Relaxed crystal structures

TiZnAl2 (P4/mmm), relaxed in r2SCAN:
{"group": "P4/mmm", "cell": {"a": 3.947, "c": 3.862}, "sites": [["Ti", "1a", 0, 0, 0], ["Zn", "1c", 0.5, 0.5, 0], ["Al", "2e", 0, 0.5, 0.5]]}

Ti11Co4Ga9 (Cmmm), relaxed in r2SCAN:
{"group": "Cmmm", "cell": {"a": 12.598, "b": 18.876, "c": 2.969}, "sites": [["Ti", "2a", 0, 0, 0], ["Ti", "4g", 0.3134, 0, 0], ["Ti", "4i", 0, 0.1552, 0], ["Ti", "4i", 0, 0.3759, 0], ["Ti", "8p", 0.2361, 0.1758, 0], ["Co", "8q", 0.1543, 0.3975, 0.5], ["Ga", "2c", 0.5, 0, 0.5], ["Ga", "8q", 0.1036, 0.264, 0.5], ["Ga", "8q", 0.147, 0.0715, 0.5]]}

Ti4ZnGa3 (Fmmm), relaxed in r2SCAN:
{"group": "Fmmm", "cell": {"a": 5.619, "b": 7.8, "c": 11.215}, "sites": [["Ti", "16j", 0.25, 0.25, 0.1248], ["Zn", "4a", 0, 0, 0], ["Ga", "4b", 0, 0, 0.5], ["Ga", "8i", 0, 0, 0.2478]]}

Ti3Ir3Al2 (R3m), relaxed in r2SCAN:
{"group": "R3m", "cell": {"a": 4.342, "c": 21.417}, "sites": [["Ti", "3a", 0, 0, 0], ["Ti", "3a", 0, 0, 0.1258], ["Ti", "3a", 0, 0, 0.5021], ["Ir", "3a", 0, 0, 0.3756], ["Ir", "3a", 0, 0, 0.6262], ["Ir", "3a", 0, 0, 0.8762], ["Al", "3a", 0, 0, 0.2532], ["Al", "3a", 0, 0, 0.7477]]}

Ti3Ir3Al2 (R-3m), relaxed in r2SCAN:
{"group": "R-3m", "cell": {"a": 8.683, "c": 5.45}, "sites": [["Al", "3a", 0, 0, 0], ["Al", "3b", 0, 0, 0.5], ["Ir", "9e", 0.5, 0, 0], ["Ti", "9d", 0.5, 0, 0.5]]}
